Relaxed crystal structures

MnPd3Cu4 (Pmm2), relaxed in r2SCAN:
{"group": "Pmm2", "cell": {"a": 3.862, "b": 3.876, "c": 7.068}, "sites": [["Pd", "1a", 0, 0, 0], ["Pd", "1d", 0.5, 0.5, 0.0003], ["Mn", "1c", 0.5, 0, 0.2554], ["Cu", "1b", 0, 0.5, 0.259], ["Pd", "1a", 0, 0, 0.5077], ["Cu", "1d", 0.5, 0.5, 0.5133], ["Cu", "1c", 0.5, 0, 0.7494], ["Cu", "1b", 0, 0.5, 0.7493]]}
